Relaxed structures from a DFT study of interstitial Al in HfZrO4 (P21)

They can include metastable forms and reference structures, such as a clean host or a free molecule. Learned potentials proposed many of the starting structures, and made any amorphous part.

A periodic cell (AlHf32O128Zr32, charge +2, atomic moments summing to 0.7 μB), relaxed in r2SCAN:
193
Lattice="10.1016 -10.1551 -0.0009 -10.1016 -10.1551 0.0009 -10.097 0 -10.5312" pbc="T T T"
Hf -13.981 -15.203 -10.373
Hf -8.958 -15.206 -10.43
Hf -3.856 -10.167 -10.356
Hf -19.04 -10.138 -10.36
Hf -13.941 -10.126 -10.389
Hf -13.971 -5.072 -10.374
Hf -8.921 -5.074 -10.374
Hf -8.903 -10.178 -10.334
O -2.861 -11.976 -9.854
O -7.877 -16.989 -9.827
O -12.701 -11.992 -9.812
O -7.894 -11.947 -9.815
O -12.939 -6.866 -9.831
O -7.881 -6.857 -9.827
O -7.879 -1.76 -9.832
O -10.303 -13.784 -9.66
O -2.677 -6.646 -9.689
O -5.269 -13.967 -9.355
O -10.281 -3.793 -9.373
O -15.316 -8.877 -9.344
O -10.288 -8.904 -9.314
O -5.224 -8.859 -9.326
O -0.188 -8.837 -9.311
O -5.207 -3.781 -9.331
O -15.302 -11.386 -9.178
O -5.232 -6.316 -9.179
O -5.229 -16.503 -9.118
O -10.227 -16.44 -9.144
O -5.235 -11.416 -9.131
O -0.18 -11.388 -9.136
O -10.273 -6.347 -9.134
O -10.266 -11.459 -8.901
O -7.964 -14.534 -8.671
O -12.797 -14.178 -8.668
O -7.928 -19.538 -8.621
O -2.907 -14.527 -8.624
O -2.897 -9.475 -8.62
O -12.967 -9.437 -8.632
O -7.92 -9.429 -8.618
O -7.93 -4.361 -8.629
Al -11.467 -12.871 -8.517
Zr -8.918 -17.715 -8.066
Zr -3.857 -12.683 -8.073
Zr -13.948 -7.609 -8.077
Zr -8.894 -7.596 -8.076
Zr -8.925 -2.511 -8.082
Zr -8.735 -12.749 -8.03
Zr -14.181 -12.641 -8.025
Zr -3.898 -7.601 -8.043
Zr -11.615 -15.64 -7.753
Zr -6.233 -15.238 -7.772
Zr -11.288 -5.066 -7.76
Zr -16.361 -10.118 -7.748
Zr -6.192 -10.103 -7.726
Zr -1.18 -10.096 -7.718
Zr -11.252 -10.031 -7.679
Zr -6.263 -5.103 -7.744
O -10.439 -13.726 -7.215
O -2.138 -11.985 -7.239
O -12.343 -11.937 -7.239
O -7.179 -11.885 -7.162
O -2.056 -7.35 -7.152
O -12.243 -6.921 -7.186
O -7.192 -6.923 -7.189
O -7.174 -1.833 -7.229
O -7.25 -16.998 -7.125
O -4.944 -13.97 -6.69
O -14.963 -8.883 -6.684
O -9.927 -3.802 -6.729
O -4.891 -3.82 -6.693
O -9.88 -8.856 -6.642
O -4.83 -8.889 -6.622
O 0.258 -8.854 -6.621
O -4.86 -16.501 -6.479
O -14.976 -11.411 -6.462
O -4.835 -11.421 -6.481
O 0.228 -11.414 -6.495
O -9.9 -6.333 -6.486
O -9.981 -16.42 -6.434
O -9.957 -11.423 -6.352
O -4.883 -6.364 -6.434
O -7.475 -14.318 -6.107
O -2.23 -14.478 -6.023
O -12.308 -9.383 -5.958
O -7.241 -9.412 -5.958
O 2.881 -9.42 -5.974
O -2.253 -4.444 -5.968
O -7.255 -4.325 -5.999
O -2.097 -9.566 -5.87
Hf -1.184 -12.675 -5.482
Hf -6.175 -17.799 -5.441
Hf -11.301 -12.76 -5.438
Hf -6.227 -12.655 -5.449
Hf -11.25 -7.601 -5.429
Hf -6.223 -7.641 -5.399
Hf -6.232 -2.548 -5.436
Hf -1.139 -7.677 -5.344
Hf -3.878 -15.227 -5.131
Hf -13.967 -10.161 -5.088
Hf -8.924 -10.171 -5.08
Hf -3.855 -10.166 -5.098
Hf 1.187 -10.153 -5.12
Hf -8.917 -5.077 -5.142
Hf -3.901 -5.104 -5.08
Hf -8.835 -15.372 -5.045
O -2.897 -12.001 -4.623
O 2.209 -11.951 -4.609
O -7.879 -6.865 -4.56
O -2.827 -6.88 -4.555
O -2.855 -1.806 -4.608
O -2.796 -16.975 -4.536
O -7.882 -11.931 -4.547
O 2.256 -6.918 -4.522
O -10.206 -14.008 -4.24
O -0.203 -13.99 -4.182
O -5.292 -13.977 -4.112
O -10.301 -8.906 -4.056
O 4.878 -8.89 -4.071
O -5.244 -3.808 -4.076
O -5.238 -8.888 -4.03
O -0.143 -8.903 -4.019
O -5.21 -16.514 -3.869
O -0.142 -16.539 -3.9
O -5.253 -11.416 -3.885
O -0.185 -11.434 -3.897
O 4.873 -11.425 -3.867
O -10.29 -11.465 -3.809
O -5.218 -6.355 -3.831
O -0.129 -6.395 -3.802
O -2.921 -14.498 -3.41
O 2.186 -14.505 -3.406
O -2.866 -9.408 -3.361
O -2.857 -4.338 -3.359
O -2.89 -19.616 -3.346
O -7.906 -14.553 -3.349
O 2.18 -9.47 -3.347
O -7.933 -9.438 -3.332
Zr -3.942 -12.699 -2.872
Zr 1.227 -12.693 -2.881
Zr -3.865 -17.789 -2.797
Zr -8.904 -12.701 -2.82
Zr -8.89 -7.625 -2.799
Zr -3.864 -7.615 -2.783
Zr -3.864 -2.53 -2.803
Zr 1.227 -7.648 -2.726
Zr -1.237 -15.319 -2.624
Zr -6.213 -15.242 -2.469
Zr -11.269 -10.15 -2.461
Zr 3.878 -10.156 -2.464
Zr -6.229 -10.134 -2.454
Zr -1.153 -10.095 -2.51
Zr -6.24 -5.07 -2.476
Zr -1.192 -5.103 -2.48
O -2.249 -11.876 -2.085
O -2.159 -17.106 -1.915
O -7.2 -11.981 -1.932
O 2.888 -11.975 -1.935
O -7.21 -6.897 -1.915
O -2.149 -6.9 -1.908
O 2.934 -6.906 -1.906
O -2.175 -1.806 -1.923
O 0.122 -14.014 -1.646
O 0.158 -3.817 -1.474
O -4.891 -13.962 -1.424
O -9.909 -8.883 -1.385
O -4.846 -8.893 -1.385
O 0.198 -8.892 -1.372
O 5.22 -8.88 -1.399
O -4.878 -3.805 -1.418
O -4.797 -16.496 -1.184
O 0.187 -16.501 -1.228
O -9.897 -11.426 -1.19
O -4.829 -11.433 -1.198
O 0.206 -11.427 -1.247
O 5.243 -11.421 -1.206
O 0.212 -6.358 -1.18
O -4.863 -6.345 -1.185
O -2.278 -14.506 -0.88
O 2.801 -14.445 -0.752
O -7.249 -9.405 -0.702
O -2.185 -9.397 -0.728
O 2.825 -9.406 -0.696
O 7.893 -9.371 -0.688
O -2.204 -4.339 -0.717
O 2.843 -4.319 -0.714
Hf -1.227 -12.767 -0.632
Hf -1.144 -17.753 -0.177
Hf -6.249 -12.683 -0.205
Hf 3.886 -12.687 -0.192
Hf -6.23 -7.612 -0.159
Hf -1.164 -7.613 -0.158
Hf 3.893 -7.609 -0.159
Hf -1.18 -2.535 -0.189

A periodic cell (AlHf32O128Zr32, charge +3), relaxed in r2SCAN:
193
Lattice="10.1016 -10.1551 -0.0009 -10.1016 -10.1551 0.0009 -10.097 0 -10.5312" pbc="T T T"
Hf -13.983 -15.202 -10.388
Hf -8.95 -15.217 -10.434
Hf -3.867 -10.176 -10.365
Hf -19.043 -10.146 -10.373
Hf -13.96 -10.124 -10.386
Hf -13.978 -5.073 -10.368
Hf -8.929 -5.072 -10.374
Hf -8.916 -10.17 -10.341
O -7.872 -16.987 -9.829
O -12.72 -12.056 -9.785
O -2.856 -11.953 -9.836
O -7.906 -11.945 -9.814
O -12.945 -6.865 -9.821
O -7.874 -6.845 -9.813
O -7.882 -1.762 -9.831
O -10.361 -13.85 -9.618
O -2.692 -6.639 -9.649
O -10.287 -3.797 -9.368
O -5.276 -13.966 -9.348
O -15.326 -8.878 -9.342
O -10.294 -8.905 -9.311
O -5.235 -8.87 -9.331
O -0.193 -8.853 -9.32
O -5.205 -3.791 -9.331
O -15.308 -11.391 -9.171
O -10.21 -16.473 -9.125
O -5.231 -16.502 -9.115
O -5.238 -11.417 -9.124
O -0.181 -11.399 -9.138
O -10.274 -6.349 -9.13
O -5.198 -6.328 -9.142
O -10.29 -11.475 -8.923
O -7.981 -14.528 -8.663
O -7.933 -19.552 -8.626
O -2.907 -14.517 -8.623
O -12.817 -14.243 -8.585
O -12.976 -9.447 -8.63
O -7.934 -9.43 -8.619
O -2.891 -9.418 -8.622
O -7.936 -4.356 -8.627
Al -11.495 -12.855 -8.51
Zr -8.882 -17.749 -8.069
Zr -3.866 -12.683 -8.062
Zr -13.953 -7.61 -8.071
Zr -8.902 -7.593 -8.069
Zr -3.936 -7.648 -8.063
Zr -8.925 -2.515 -8.081
Zr -8.736 -12.732 -8.037
Zr -14.196 -12.647 -8.009
Zr -11.453 -15.548 -7.763
Zr -6.236 -15.233 -7.768
Zr -11.291 -5.064 -7.756
Zr -16.361 -10.124 -7.741
Zr -6.221 -10.114 -7.724
Zr -1.176 -10.117 -7.731
Zr -11.259 -10.028 -7.673
Zr -6.279 -5.099 -7.736
O -10.43 -13.712 -7.192
O -2.156 -11.961 -7.22
O -12.354 -11.938 -7.223
O -7.187 -11.889 -7.154
O -12.25 -6.915 -7.182
O -7.19 -6.92 -7.186
O -7.181 -1.835 -7.222
O -7.246 -16.996 -7.127
O -2.207 -7.074 -7.094
O -4.947 -13.966 -6.685
O -14.975 -8.885 -6.679
O -4.854 -8.886 -6.65
O -9.93 -3.796 -6.718
O -4.905 -3.819 -6.682
O -9.888 -8.849 -6.641
O 0.2 -8.828 -6.648
O -4.863 -16.499 -6.475
O -14.989 -11.412 -6.454
O -4.845 -11.417 -6.472
O 0.212 -11.398 -6.494
O -4.847 -6.352 -6.463
O -9.903 -6.329 -6.479
O -9.97 -16.398 -6.435
O -9.965 -11.412 -6.359
O -7.47 -14.321 -6.099
O -2.239 -14.464 -6.021
O -12.318 -9.376 -5.961
O -7.249 -9.403 -5.955
O 2.848 -9.399 -5.988
O -2.242 -4.423 -5.951
O -7.259 -4.334 -5.99
O -2.155 -9.461 -5.927
Hf -1.185 -12.68 -5.474
Hf -6.18 -17.793 -5.438
Hf -11.308 -12.743 -5.414
Hf -6.229 -12.655 -5.435
Hf -11.257 -7.597 -5.424
Hf -6.225 -7.624 -5.405
Hf -1.166 -7.636 -5.354
Hf -6.244 -2.551 -5.424
Hf -3.88 -15.226 -5.125
Hf -13.975 -10.158 -5.084
Hf -8.929 -10.165 -5.079
Hf -3.859 -10.159 -5.099
Hf 1.17 -10.143 -5.116
Hf -8.925 -5.078 -5.131
Hf -3.888 -5.097 -5.071
Hf -8.824 -15.356 -5.021
O -2.885 -11.969 -4.613
O 2.197 -11.939 -4.608
O -7.884 -6.867 -4.558
O -2.862 -1.792 -4.593
O -2.797 -16.967 -4.527
O -7.888 -11.927 -4.543
O -2.828 -6.86 -4.512
O 2.253 -6.911 -4.515
O -10.203 -13.997 -4.23
O -0.211 -13.99 -4.162
O -5.29 -13.976 -4.106
O -10.308 -8.905 -4.057
O 4.862 -8.891 -4.071
O -5.241 -3.806 -4.071
O -5.24 -8.885 -4.044
O -0.171 -8.89 -4.039
O -5.212 -16.513 -3.861
O -0.144 -16.538 -3.887
O -5.256 -11.417 -3.878
O -0.192 -11.429 -3.895
O 4.862 -11.424 -3.862
O -10.299 -11.461 -3.809
O -5.229 -6.352 -3.841
O -0.14 -6.388 -3.806
O -2.918 -14.487 -3.406
O 2.185 -14.494 -3.403
O -2.873 -9.409 -3.364
O -2.858 -4.324 -3.35
O -2.898 -19.605 -3.347
O -7.904 -14.543 -3.339
O 2.161 -9.467 -3.347
O -7.94 -9.438 -3.329
Zr -3.941 -12.695 -2.865
Zr 1.221 -12.688 -2.876
Zr -3.875 -17.792 -2.794
Zr -8.912 -12.695 -2.814
Zr -8.895 -7.629 -2.792
Zr -3.874 -7.612 -2.78
Zr -3.872 -2.526 -2.796
Zr 1.212 -7.647 -2.729
Zr -1.24 -15.318 -2.611
Zr -6.216 -15.242 -2.463
Zr 3.863 -10.155 -2.469
Zr -11.281 -10.15 -2.466
Zr -6.237 -10.137 -2.456
Zr -1.167 -10.096 -2.51
Zr -6.243 -5.067 -2.477
Zr -1.203 -5.107 -2.47
O -2.248 -11.885 -2.062
O -2.182 -17.096 -1.896
O -7.206 -11.978 -1.925
O 2.881 -11.972 -1.93
O -7.218 -6.886 -1.912
O -2.158 -6.902 -1.894
O 2.922 -6.906 -1.903
O -2.187 -1.798 -1.911
O 0.131 -14.017 -1.618
O 0.151 -3.819 -1.47
O -4.89 -13.964 -1.424
O -9.927 -8.886 -1.387
O -4.853 -8.897 -1.384
O 0.183 -8.893 -1.376
O 5.207 -8.884 -1.401
O -4.886 -3.803 -1.411
O -4.815 -16.497 -1.167
O 0.171 -16.51 -1.208
O -9.905 -11.43 -1.194
O -4.832 -11.435 -1.193
O 0.208 -11.428 -1.246
O 5.232 -11.42 -1.201
O 0.207 -6.361 -1.175
O -4.865 -6.344 -1.189
O -2.277 -14.505 -0.865
O 2.799 -14.445 -0.746
O -7.259 -9.397 -0.706
O -2.194 -9.409 -0.72
O 2.811 -9.397 -0.697
O 7.875 -9.367 -0.69
O -2.213 -4.333 -0.711
O 2.841 -4.321 -0.709
Hf -1.215 -12.766 -0.613
Hf -1.167 -17.768 -0.173
Hf -6.254 -12.687 -0.201
Hf 3.88 -12.69 -0.19
Hf -6.228 -7.611 -0.164
Hf -1.174 -7.616 -0.153
Hf 3.871 -7.614 -0.165
Hf -1.187 -2.538 -0.185

A periodic cell (AlHf16O64Zr16, charge +1), relaxed in r2SCAN:
97
Lattice="-0.0046 0 10.5321 10.0993 0 5.2652 -0.0023 10.1551 5.266" pbc="T T T"
O 2.131 0.622 1.869
Zr 1.28 2.376 2.607
O 2.897 3.299 3.403
O 0.101 1.193 3.821
O 5.219 1.245 3.787
O 0.17 6.341 3.803
O 0.045 3.762 4.368
O 2.764 0.784 4.474
O 2.897 5.777 4.654
Hf 3.902 2.506 5.098
Hf 1.194 5.015 5.459
O 2.185 8.404 5.902
O 2.252 3.187 5.965
O 7.317 3.338 6.012
O 4.938 1.203 6.341
O 9.899 1.286 6.443
O 4.875 6.364 6.453
O 4.878 3.815 6.635
O 2.069 0.246 7.098
O 7.179 0.676 7.138
O 0.335 4.055 7.245
O 2.213 5.849 7.245
O 7.178 5.776 7.21
Zr 1.135 7.74 7.622
Zr 1.61 2.12 7.727
Zr 6.163 2.482 7.699
Zr 6.261 7.643 7.707
Zr 3.91 0.06 7.997
Zr 4.048 5.13 7.996
Zr 3.868 10.131 8.024
Zr 8.846 5.038 8.153
Al 1.327 4.922 8.544
O 2.857 8.325 8.571
O 7.91 8.423 8.582
O 7.842 3.204 8.66
O 2.658 3.638 8.697
O 0.132 6.333 8.865
O 0.144 1.348 9.109
O 5.339 1.241 9.214
O 5.181 6.369 9.152
O 0.157 8.834 9.222
O 5.208 3.823 9.285
O 5.204 8.875 9.267
O 2.68 0.927 9.677
O 0.15 4.033 9.709
O 7.881 0.625 9.786
O 2.586 5.777 9.816
O 7.827 5.885 9.803
Hf 8.791 2.371 10.328
Hf 3.864 2.522 10.258
Hf 3.799 7.621 10.344
Hf 8.93 7.619 10.297
Hf 1.111 0.055 10.633
Hf 1.099 10.075 10.599
Hf 6.252 10.104 10.598
Hf 6.186 5.104 10.701
O 2.062 8.21 11.116
Hf 1.244 4.979 11.206
O 7.237 8.348 11.194
O 7.433 3.457 11.348
O 2.295 3.226 11.392
O 9.916 6.353 11.6
O 4.802 1.271 11.703
O 9.984 1.349 11.703
O 4.775 6.325 11.7
O 4.799 8.862 11.825
O 9.859 8.913 11.819
O 4.938 3.8 11.922
O 7.244 0.79 12.336
O 7.119 5.859 12.41
O 2.244 5.897 12.642
Zr 6.165 7.669 12.942
Zr 6.223 2.527 12.99
Zr 1.155 7.727 12.988
Zr 8.925 0.088 13.281
Zr 8.719 5.03 13.263
Zr 8.839 10.112 13.252
Zr 3.945 5.065 13.38
O 7.904 8.286 13.828
O 7.955 3.23 13.896
O 2.877 8.325 13.879
O 5.249 6.35 14.387
O 0.18 8.938 14.517
O 5.224 8.885 14.541
O 5.296 3.788 14.599
O 7.885 0.789 15.041
O 7.893 5.803 15.057
Hf 3.837 7.612 15.576
Hf 8.911 7.569 15.572
Hf 8.942 2.571 15.655
Hf 6.167 10.109 15.942
Hf 6.247 5.086 15.964
O 7.227 8.29 16.456
O 9.866 6.321 17.007
O 9.81 8.91 17.099
O 4.863 8.88 17.161
O 10.041 3.747 17.549

A periodic cell (AlHf16O64Zr16, charge +1), relaxed in r2SCAN:
97
Lattice="-0.0046 0 10.5321 10.0993 0 5.2652 -0.0023 10.1551 5.266" pbc="T T T"
O 2.161 0.711 1.953
Zr 1.187 2.598 2.488
Zr 3.881 0.033 2.825
O 2.862 3.345 3.419
O 0.179 1.301 3.882
O 5.245 1.298 3.893
O 0.255 6.424 3.885
O 0.175 3.828 4.077
O 2.843 0.821 4.532
O 7.918 0.723 4.569
O 2.675 6.085 4.613
Hf 3.891 2.552 5.117
Hf 1.167 0.084 5.418
Hf 6.222 0.041 5.465
Hf 1.149 4.971 5.514
O 2.197 8.313 5.872
O 2.201 3.276 6.005
O 7.229 3.259 5.975
O 4.834 1.273 6.483
O 9.869 1.297 6.515
O 4.867 6.343 6.493
O 4.854 3.802 6.683
O 7.208 0.722 7.204
O 2.134 0.767 7.203
O 2.134 5.747 7.221
O 7.166 5.75 7.231
Zr 6.218 2.541 7.769
Zr 1.161 2.553 7.781
Zr 1.176 7.605 7.803
Zr 6.285 7.616 7.753
Zr 8.927 0.02 8.078
Zr 3.856 5.08 8.094
Zr 8.928 5.101 8.088
O 2.932 8.319 8.542
O 2.874 3.254 8.638
O 7.923 3.261 8.63
O 7.999 8.307 8.613
O 5.208 1.264 9.135
O 0.11 6.34 9.082
O 5.261 6.355 9.142
O 0.182 1.263 9.171
O 0.15 3.807 9.316
O 5.232 3.807 9.35
O 0.229 8.903 9.331
O 5.28 8.913 9.328
O 2.849 0.705 9.84
O 7.899 0.754 9.846
O 2.874 5.83 9.811
O 7.892 5.84 9.85
Hf 3.931 7.629 10.313
Hf 3.857 2.519 10.363
Hf 8.899 2.544 10.367
Hf 8.834 7.615 10.427
Hf 6.244 0.031 10.717
Hf 1.148 5.095 10.666
Hf 6.196 5.08 10.701
Hf 1.14 0.137 10.77
O 2.164 3.181 11.225
O 2.401 8.624 11.163
O 7.233 3.291 11.255
O 7.236 8.398 11.26
O 4.828 6.366 11.745
O 9.924 6.359 11.706
O 4.861 1.279 11.756
O 9.878 1.288 11.766
O 9.888 3.803 11.94
O 4.843 3.825 11.953
O 4.913 8.9 11.952
O 9.96 8.898 12.006
O 2.147 5.592 12.44
O 7.191 5.823 12.431
Zr 1.218 7.43 12.383
O 7.225 0.698 12.478
Zr 6.221 2.552 13.012
Zr 6.225 7.641 13.012
Zr 3.88 5.086 13.332
Zr 8.864 5.071 13.323
Zr 3.814 10.151 13.295
O 2.88 8.268 13.848
O 7.909 3.249 13.896
O 7.945 8.336 13.87
O 5.194 6.369 14.436
O 5.227 3.838 14.603
O 5.289 8.919 14.588
O 0.22 8.889 14.788
Al 1.555 7.609 14.889
O 7.833 5.818 15.059
Hf 8.906 2.55 15.647
Hf 8.917 7.61 15.59
Hf 4.11 7.659 15.69
Hf 6.245 5.047 16.006
O 7.224 8.335 16.497
O 9.674 6.214 16.985
O 9.899 8.884 17.114
O 9.901 3.785 17.213
O 4.882 8.901 17.208
Zr 8.93 10.142 18.602

A periodic cell (AlHf16O64Zr16, charge +2, atomic moments summing to 0.7 μB), relaxed in r2SCAN:
97
Lattice="-0.0046 0 10.5321 10.0993 0 5.2652 -0.0023 10.1551 5.266" pbc="T T T"
O 2.19 0.728 1.892
Zr 1.196 2.545 2.446
O 2.91 3.208 3.307
O 5.253 1.27 3.845
O 0.199 1.274 3.854
O 0.165 6.373 3.865
O 0.168 3.81 4.046
O 2.852 0.716 4.521
O 7.919 0.768 4.545
O 2.837 5.8 4.647
Hf 3.879 2.408 5.027
Hf 1.161 0.016 5.427
Hf 6.264 0.014 5.435
Hf 0.933 5.118 5.366
O 2.37 3.546 5.895
O 7.239 3.304 5.968
O 2.216 8.335 5.974
Al 3.504 5.05 6.109
O 4.817 6.344 6.297
O 9.927 1.275 6.446
O 4.895 1.304 6.452
O 4.778 3.911 6.722
O 2.214 0.841 7.11
O 7.236 0.747 7.177
O 2.251 5.71 7.225
O 7.155 5.781 7.198
Zr 6.22 2.573 7.739
Zr 6.23 7.616 7.738
Zr 1.169 2.554 7.753
Zr 1.233 7.629 7.767
Zr 8.936 0.013 8.033
Zr 3.873 0.059 8.039
Zr 3.888 10.149 8.025
Zr 8.872 5.093 8.053
O 7.946 3.242 8.598
O 2.93 8.344 8.61
O 7.93 8.326 8.604
O 2.888 3.111 8.661
Zr 3.835 4.954 8.658
O 0.205 1.293 9.114
O 5.241 1.264 9.116
O 0.176 6.363 9.129
O 5.272 6.356 9.231
O 0.199 3.83 9.337
O 0.232 8.896 9.314
O 5.274 8.913 9.313
O 5.382 3.714 9.409
O 2.886 0.666 9.842
O 7.926 0.735 9.825
O 7.944 5.808 9.855
O 2.701 6.027 9.964
Hf 8.904 2.513 10.338
Hf 3.882 2.501 10.419
Hf 3.902 7.711 10.409
Hf 8.919 7.659 10.363
Hf 6.259 0.011 10.692
Hf 1.099 5.098 10.765
Hf 6.279 5.087 10.764
O 7.264 8.387 11.237
O 2.199 3.324 11.251
O 7.309 3.292 11.282
O 2.219 8.443 11.278
O 4.896 1.26 11.743
O 9.925 1.305 11.734
O 4.841 6.361 11.74
O 9.893 6.386 11.761
O 9.96 3.835 11.913
O 4.883 8.923 11.927
O 9.951 8.89 11.935
O 4.919 3.808 11.986
O 7.24 0.732 12.44
O 2.111 5.791 12.538
O 7.222 5.812 12.476
Zr 6.276 2.541 13.014
Zr 6.234 7.643 13.005
Zr 1.18 7.653 12.992
Zr 8.926 0.019 13.32
Zr 3.866 5.073 13.272
Zr 8.936 5.111 13.341
O 7.928 3.311 13.922
O 7.952 8.35 13.874
O 2.894 8.353 13.86
O 5.194 6.366 14.339
O 0.189 8.904 14.584
O 5.288 8.927 14.557
O 5.18 3.836 14.671
O 7.925 5.87 15.089
Hf 8.935 2.546 15.64
Hf 8.94 7.668 15.61
Hf 3.914 7.761 15.567
Hf 6.324 5.083 15.92
Hf 1.185 10.14 15.971
O 7.249 8.355 16.509
O 9.863 6.382 17.018
O 9.886 3.819 17.202
O 4.874 8.877 17.167
O 9.918 8.92 17.179

A periodic cell (AlHf16O64Zr16, charge +2, atomic moments summing to 0.7 μB), relaxed in r2SCAN:
97
Lattice="-0.0046 0 10.5321 10.0993 0 5.2652 -0.0023 10.1551 5.266" pbc="T T T"
O 2.171 0.786 1.875
Zr 1.192 2.592 2.46
Zr 3.902 0.105 2.715
O 2.888 3.265 3.374
O 0.223 1.303 3.875
O 5.249 1.302 3.851
O 0.126 6.36 3.877
O 0.203 3.837 4.058
O 2.884 0.729 4.536
O 7.888 0.77 4.554
O 2.863 5.832 4.582
Hf 3.885 2.536 5.092
Hf 1.192 0.05 5.399
Hf 6.234 0.032 5.416
Hf 1.178 5.094 5.431
O 2.182 8.387 5.891
O 2.234 3.326 5.981
O 7.301 3.29 5.975
O 4.857 6.365 6.439
O 4.864 1.274 6.475
O 9.91 1.32 6.467
O 4.911 3.802 6.643
O 2.165 0.742 7.143
O 7.2 0.7 7.176
O 2.145 5.829 7.154
O 7.226 5.813 7.159
Zr 6.278 7.663 7.642
Zr 1.185 2.576 7.722
Zr 6.271 2.564 7.719
Zr 1.126 7.649 7.657
Zr 3.855 5.044 7.962
Zr 8.938 0.067 8.063
Zr 3.871 0.183 8.1
Zr 8.884 5.068 8.059
O 2.864 8.414 8.457
O 2.928 3.219 8.586
O 7.969 3.249 8.599
O 7.981 8.331 8.555
O 5.237 6.36 9.016
O 0.185 1.307 9.126
O 0.192 6.393 9.106
O 5.271 1.332 9.151
O 5.297 8.939 9.226
O 0.239 3.866 9.33
O 5.252 3.857 9.316
O 0.234 8.918 9.301
O 2.842 5.84 9.709
O 2.847 0.815 9.827
O 7.919 0.764 9.819
O 7.864 5.846 9.811
Hf 3.896 7.628 9.929
Hf 3.893 2.625 10.377
Hf 8.941 2.568 10.37
Hf 8.855 7.646 10.373
Hf 1.173 0.037 10.687
Hf 6.218 0.033 10.664
Hf 6.213 5.106 10.683
Hf 1.193 5.152 10.682
O 7.269 3.33 11.216
O 2.315 8.264 11.213
O 7.165 8.368 11.208
O 2.259 3.44 11.267
O 4.749 6.442 11.638
O 4.863 1.327 11.715
O 9.917 1.309 11.728
O 9.875 6.381 11.714
O 9.936 3.841 11.926
O 4.908 3.862 11.935
O 9.88 8.927 11.903
O 4.724 8.853 11.992
O 7.193 0.732 12.425
O 7.179 5.817 12.439
O 2.25 6.06 12.474
Al 3.459 7.533 12.468
Zr 6.262 2.582 12.989
Zr 6.274 7.633 13.043
Zr 0.871 7.676 13.06
Zr 8.889 0.084 13.321
Zr 8.918 5.109 13.316
Zr 3.94 5.063 13.416
O 2.739 8.432 13.813
O 7.979 3.261 13.86
O 7.963 8.369 13.854
O 5.395 6.307 14.469
O 5.269 3.798 14.608
O 0.123 8.94 14.603
O 5.18 8.923 14.565
O 7.959 5.825 15.087
Hf 8.963 2.591 15.621
Hf 3.875 7.602 15.614
Hf 8.937 7.647 15.575
Hf 6.265 5.088 15.962
O 7.247 8.377 16.436
O 9.896 6.396 17.003
O 4.865 8.924 17.15
O 9.894 8.957 17.134
O 9.955 3.87 17.185

A periodic cell (AlHf16O64Zr16, charge +3), relaxed in HSE06:
97
Lattice="-0.0046 0 10.5321 10.0993 0 5.2652 -0.0023 10.1551 5.266" pbc="T T T"
Zr 1.2 2.572 2.475
Zr 3.886 0.031 2.724
O 2.8 3.275 3.474
O 0.21 1.281 3.796
O 5.212 1.274 3.791
O 0.238 6.33 3.825
O 0.131 3.803 4.067
O 2.839 0.709 4.444
O 2.796 5.925 4.697
Hf 3.812 2.419 5.171
Hf 1.117 5.071 5.472
O 2.222 3.344 6.012
O 7.333 3.272 6.01
O 2.227 8.418 6.005
O 4.933 1.192 6.406
O 9.947 1.274 6.458
O 4.861 6.332 6.463
O 5.009 3.762 6.929
O 7.292 0.672 7.096
O 2.248 0.761 7.058
O 7.287 5.867 7.181
O 2.135 5.784 7.256
Zr 6.37 2.396 7.686
Zr 1.178 2.52 7.688
Zr 1.2 7.604 7.712
Zr 6.236 7.62 7.715
Zr 3.85 5.022 8.041
Zr 8.946 5.1 8.067
O 2.837 3.149 8.579
O 2.873 8.38 8.577
O 7.933 8.371 8.595
O 7.777 3.415 8.708
O 5.22 6.354 9.043
O 0.192 1.248 9.074
O 5.172 1.345 9.054
O 0.159 6.355 9.113
O 5.26 8.914 9.242
O 0.149 3.796 9.304
O 0.181 8.884 9.287
O 2.81 0.534 9.664
O 7.877 0.823 9.698
O 4.746 4.039 9.84
O 7.969 5.877 9.791
O 2.801 5.833 9.862
Hf 3.69 2.198 10.329
Hf 8.96 7.639 10.319
Hf 3.915 7.707 10.284
Hf 8.907 2.539 10.365
Hf 0.976 5.106 10.636
Hf 6.284 10.106 10.615
Hf 6.283 0.021 10.668
Hf 6.392 5.079 10.676
Hf 1.18 10.126 10.665
Al 3.653 4.874 11.131
O 2.352 3.51 11.171
O 7.265 8.327 11.212
O 2.233 8.358 11.228
O 7.205 3.297 11.252
O 4.813 6.273 11.583
O 4.936 1.288 11.688
O 9.929 1.253 11.672
O 9.895 6.359 11.737
O 9.882 3.801 11.94
O 4.904 8.827 11.869
O 9.941 8.891 11.901
O 2.345 0.98 12.198
O 4.805 3.921 12.263
O 7.278 0.787 12.393
O 2.369 5.672 12.387
O 7.205 5.818 12.437
Zr 6.209 2.56 13.022
Zr 1.246 7.611 12.986
Zr 6.262 7.623 12.987
Zr 3.894 10.1 13.212
Zr 8.888 5.084 13.327
Zr 8.971 10.142 13.299
Zr 3.86 5.069 13.771
O 2.957 8.251 13.822
O 7.864 3.309 13.898
O 7.926 8.345 13.859
O 5.294 6.374 14.449
O 0.236 8.863 14.529
O 5.276 8.94 14.533
O 5.154 3.783 14.852
O 7.923 0.745 15.023
O 7.934 5.814 15.106
Hf 8.921 2.494 15.582
Hf 8.913 7.634 15.62
Hf 3.92 7.698 15.656
Hf 1.121 10.113 15.931
Hf 6.289 5.064 16.06
O 7.277 8.422 16.495
O 9.941 6.371 17.026
O 9.971 3.816 17.204
O 4.892 8.909 17.165
O 9.969 8.876 17.183
Zr 8.923 10.141 18.523
